Relaxed structures: FrCs3Br4

In FrCs3Br4, every Br atom was replaced by Cl or I. Each began in the structure of FrCs3Br4, and the atoms and the lattice relaxed within its symmetry.

FrCs3Br4 (Cmmm), relaxed in N12 (VASP):
{"group": "Cmmm", "cell": {"a": 10.413, "b": 14.736, "c": 5.217}, "sites": [["Br", "4h", 0.246, 0.5, 0.5], ["Br", "4i", 0, 0.2524, 0], ["Cs", "2b", 0, 0.5, 0], ["Cs", "4f", 0.25, 0.25, 0.5], ["Fr", "2a", 0, 0, 0]]}

FrCs3Br4 (Cmmm), relaxed in HSEsol (our DFT code):
{"group": "Cmmm", "cell": {"a": 10.246, "b": 14.487, "c": 5.121}, "sites": [["Br", "4h", 0.2461, 0.5, 0.5], ["Br", "4i", 0, 0.2519, 0], ["Cs", "2b", 0, 0.5, 0], ["Cs", "4f", 0.25, 0.25, 0.5], ["Fr", "2a", 0, 0, 0]]}

FrCs3Cl4 (Cmmm), relaxed in PBEsol (our DFT code):
{"group": "Cmmm", "cell": {"a": 9.808, "b": 13.866, "c": 4.901}, "sites": [["Cl", "4h", 0.246, 0.5, 0.5], ["Cl", "4i", 0, 0.252, 0], ["Cs", "2b", 0, 0.5, 0], ["Cs", "4f", 0.25, 0.25, 0.5], ["Fr", "2a", 0, 0, 0]]}

FrCs3Cl4 (Cmmm), relaxed in N12 (VASP):
{"group": "Cmmm", "cell": {"a": 9.967, "b": 14.09, "c": 4.979}, "sites": [["Cl", "4h", 0.2471, 0.5, 0.5], ["Cl", "4i", 0, 0.2514, 0], ["Cs", "2b", 0, 0.5, 0], ["Cs", "4f", 0.25, 0.25, 0.5], ["Fr", "2a", 0, 0, 0]]}

FrCs3Cl4 (Cmmm), relaxed in HSE06 (our DFT code):
{"group": "Cmmm", "cell": {"a": 10.014, "b": 14.16, "c": 5.006}, "sites": [["Cl", "4h", 0.2461, 0.5, 0.5], ["Cl", "4i", 0, 0.2519, 0], ["Cs", "2b", 0, 0.5, 0], ["Cs", "4f", 0.25, 0.25, 0.5], ["Fr", "2a", 0, 0, 0]]}

FrCs3Cl4 (Cmmm), relaxed in HSEsol (our DFT code):
{"group": "Cmmm", "cell": {"a": 9.821, "b": 13.887, "c": 4.909}, "sites": [["Cl", "4h", 0.246, 0.5, 0.5], ["Cl", "4i", 0, 0.252, 0], ["Cs", "2b", 0, 0.5, 0], ["Cs", "4f", 0.25, 0.25, 0.5], ["Fr", "2a", 0, 0, 0]]}

FrCs3I4 (Cmmm), relaxed in N12 (VASP):
{"group": "Cmmm", "cell": {"a": 11.099, "b": 15.702, "c": 5.553}, "sites": [["Cs", "2b", 0, 0.5, 0], ["Cs", "4f", 0.25, 0.25, 0.5], ["Fr", "2a", 0, 0, 0], ["I", "4h", 0.2466, 0.5, 0.5], ["I", "4i", 0, 0.2519, 0]]}

FrCs3I4 (Cmmm), relaxed in HSE06 (our DFT code):
{"group": "Cmmm", "cell": {"a": 11.109, "b": 15.709, "c": 5.554}, "sites": [["Cs", "2b", 0, 0.5, 0], ["Cs", "4f", 0.25, 0.25, 0.5], ["Fr", "2a", 0, 0, 0], ["I", "4h", 0.2464, 0.5, 0.5], ["I", "4i", 0, 0.2518, 0]]}

FrCs3I4 (Cmmm), relaxed in HSEsol (our DFT code):
{"group": "Cmmm", "cell": {"a": 10.882, "b": 15.387, "c": 5.44}, "sites": [["Cs", "2b", 0, 0.5, 0], ["Cs", "4f", 0.25, 0.25, 0.5], ["Fr", "2a", 0, 0, 0], ["I", "4h", 0.2464, 0.5, 0.5], ["I", "4i", 0, 0.2518, 0]]}

FrCs3I4 (Cmmm), held on the lattice of FrCs3Br4, relaxed in r2SCAN (our DFT code):
{"group": "Cmmm", "cell": {"a": 10.405, "b": 14.712, "c": 5.2}, "sites": [["Cs", "2b", 0, 0.5, 0], ["Cs", "4f", 0.25, 0.25, 0.5], ["Fr", "2a", 0, 0, 0], ["I", "4h", 0.2451, 0.5, 0.5], ["I", "4i", 0, 0.2524, 0]]}

FrCs3I4 (Cmmm), held on the lattice of FrCs3Br4, relaxed in PBEsol (our DFT code):
{"group": "Cmmm", "cell": {"a": 10.23, "b": 14.463, "c": 5.112}, "sites": [["Cs", "2b", 0, 0.5, 0], ["Cs", "4f", 0.25, 0.25, 0.5], ["Fr", "2a", 0, 0, 0], ["I", "4h", 0.2451, 0.5, 0.5], ["I", "4i", 0, 0.2524, 0]]}

FrCs3I4 (Cmmm), held on the lattice of FrCs3Br4, relaxed in N12 (VASP):
{"group": "Cmmm", "cell": {"a": 10.414, "b": 14.736, "c": 5.216}, "sites": [["Cs", "2b", 0, 0.5, 0], ["Cs", "4f", 0.25, 0.25, 0.5], ["Fr", "2a", 0, 0, 0], ["I", "4h", 0.2456, 0.5, 0.5], ["I", "4i", 0, 0.2522, 0]]}

FrCs3I4 (Cmmm), held on the lattice of FrCs3Br4, relaxed in HSE06 (our DFT code):
{"group": "Cmmm", "cell": {"a": 10.452, "b": 14.78, "c": 5.225}, "sites": [["Cs", "2b", 0, 0.5, 0], ["Cs", "4f", 0.25, 0.25, 0.5], ["Fr", "2a", 0, 0, 0], ["I", "4h", 0.2456, 0.5, 0.5], ["I", "4i", 0, 0.2522, 0]]}

FrCs3I4 (Cmmm), held on the lattice of FrCs3Br4, relaxed in HSEsol (our DFT code):
{"group": "Cmmm", "cell": {"a": 10.246, "b": 14.488, "c": 5.121}, "sites": [["Cs", "2b", 0, 0.5, 0], ["Cs", "4f", 0.25, 0.25, 0.5], ["Fr", "2a", 0, 0, 0], ["I", "4h", 0.2452, 0.5, 0.5], ["I", "4i", 0, 0.2523, 0]]}
